Relaxed structures from a DFT study of P at the coincidence interface of Mo(110) with Al-terminated α-Al2O3(0001)

They can include metastable forms and reference structures, such as a clean host or a free molecule. Learned potentials proposed many of the starting structures, and made any amorphous part.

A periodic cell (Al32Mo70O48), relaxed in r2SCAN with the first 27 atoms held:
150
Lattice="6.3667 5.1451 0 -5.4572 7.7176 0 0.1768 0.0924 24.0714" pbc="T T T"
O 5.239 6.445 20.442
O 1.099 3.025 20.467
O 3.167 4.872 20.519
O 0.704 5.77 20.513
O -1.648 6.896 20.548
O 0.429 8.667 20.546
O -2.083 9.647 20.523
O 0.149 11.355 20.457
O -1.373 4.248 20.568
O 2.981 7.551 20.59
O -4.165 8.044 20.561
O 2.474 10.257 20.609
Al -0.515 2.808 21.089
Al 4.003 3.462 21.083
Al -3.272 6.664 21.111
Al 1.34 7.282 21.09
Mo -1.256 5.036 23.339
Mo 3.264 7.663 23.337
Mo 2.335 2.534 23.378
Mo 1.412 5.126 23.393
Mo -4.881 7.73 23.399
Mo 2.358 10.253 23.37
Mo 4.191 5.142 23.454
Mo -2.11 7.685 23.47
Mo -0.348 10.283 23.501
Mo 0.545 7.733 23.584
Mo -0.367 2.527 23.663
Mo 1.296 1.134 1.514
Mo -2.389 3.734 1.494
Mo 0.378 3.75 1.542
Mo 3.072 3.719 1.48
Mo -3.262 6.292 1.472
Mo -0.554 6.279 1.524
Mo 2.183 6.305 1.498
Mo -1.47 8.888 1.54
Mo 1.301 8.873 1.538
Mo 0.383 11.443 1.49
Mo 4.879 6.27 1.563
Mo -0.555 2.426 3.746
Mo 2.172 2.421 3.75
Mo -1.473 4.993 3.737
Mo 1.264 4.991 3.743
Mo 3.99 4.991 3.741
Mo -5.095 7.565 3.746
Mo -0.56 10.143 3.744
Mo 2.174 10.144 3.744
Mo -2.37 7.562 3.752
Mo 0.356 7.565 3.752
Mo 3.078 7.574 3.757
Mo 1.246 1.114 5.957
Mo -2.389 3.688 5.969
Mo 0.34 3.696 5.97
Mo 3.078 3.695 5.978
Mo -3.291 6.262 5.969
Mo -0.557 6.269 5.973
Mo 2.157 6.263 5.965
Mo 4.881 6.257 5.965
Mo -1.485 8.839 5.972
Mo 1.239 8.836 5.987
Mo 0.349 11.396 5.965
Mo -0.578 2.389 8.162
Mo 2.173 2.394 8.185
Mo -1.481 4.966 8.196
Mo 1.247 4.977 8.21
Mo 3.953 4.952 8.153
Mo -5.15 7.517 8.175
Mo -2.38 7.527 8.181
Mo 0.336 7.543 8.179
Mo 3.048 7.53 8.197
Mo -0.571 10.112 8.228
Mo 2.145 10.098 8.193
Mo 1.187 1.028 10.298
Mo 0.36 3.638 10.399
Mo -2.415 3.652 10.377
Mo 2.129 6.2 10.378
Mo 4.828 6.211 10.366
Mo -3.263 6.264 10.396
Mo -1.49 8.811 10.446
Mo 0.335 11.345 10.37
Mo 3.036 3.611 10.461
Mo -0.567 6.244 10.461
Mo 1.246 8.818 10.493
Mo 2.058 1.925 12.33
Mo -0.596 2.3 12.273
Mo -1.477 4.861 12.384
Mo 2.247 10.32 12.379
Al 2.917 7.708 12.836
Al 1.626 4.704 13.1
Al -0.929 8.51 13.243
O 2.279 6.253 13.885
O 4.398 7.662 13.927
O 0.468 1.681 14.019
O 2.451 3.316 13.996
O 0.021 4.469 13.981
O 4.579 5.058 14.037
O -2.633 8.425 13.984
O 1.938 8.837 13.989
O 1.675 11.59 14.011
O -2.238 5.595 14.071
O -0.219 7.124 14.066
O -0.372 9.991 14.065
Al 6.186 5.238 14.657
Al 4.058 3.53 14.835
Al -3.145 6.839 14.906
Al -0.548 2.991 14.999
Al 1.269 7.414 14.984
Al -0.794 5.728 15.241
Al 3.706 6.231 15.212
Al 1.082 10.105 15.232
Al 1.976 1.91 15.279
O 5.341 6.523 16.048
O -4.198 8.004 15.976
O 3.19 4.698 16.143
O 0.101 11.54 16.093
O 0.894 3.095 16.198
O -1.348 4.084 16.187
O 0.761 6.005 16.175
O -1.842 6.988 16.226
O 2.76 7.539 16.171
O 0.515 8.589 16.218
O -1.942 9.903 16.187
O 2.598 10.519 16.217
Al 3.423 9.083 17.049
Al 1.624 4.636 17.061
Al -1.104 8.496 17.084
Al 6.189 5.265 17.206
Al 4.073 3.513 17.525
Al -0.424 2.925 17.62
Al -3.133 6.639 17.603
Al 1.358 7.365 17.581
O 0.411 1.473 18.321
O 4.767 5.03 18.338
O -2.537 8.249 18.347
O -0.511 9.831 18.341
O 2.477 3.399 18.351
O 0.23 4.436 18.359
O -2.316 5.288 18.419
O 2.232 5.979 18.364
O -0.261 7.247 18.389
O 4.315 7.883 18.358
O 2.056 8.886 18.392
O 1.6 11.767 18.371
Al 1.914 1.773 19.402
Al -0.786 5.653 19.439
Al 3.757 6.293 19.395
Al 0.999 10.098 19.43
Al 1.654 4.527 19.641
Al 6.159 5.14 19.699
Al -1.107 8.386 19.683
Al 3.476 9.05 19.686
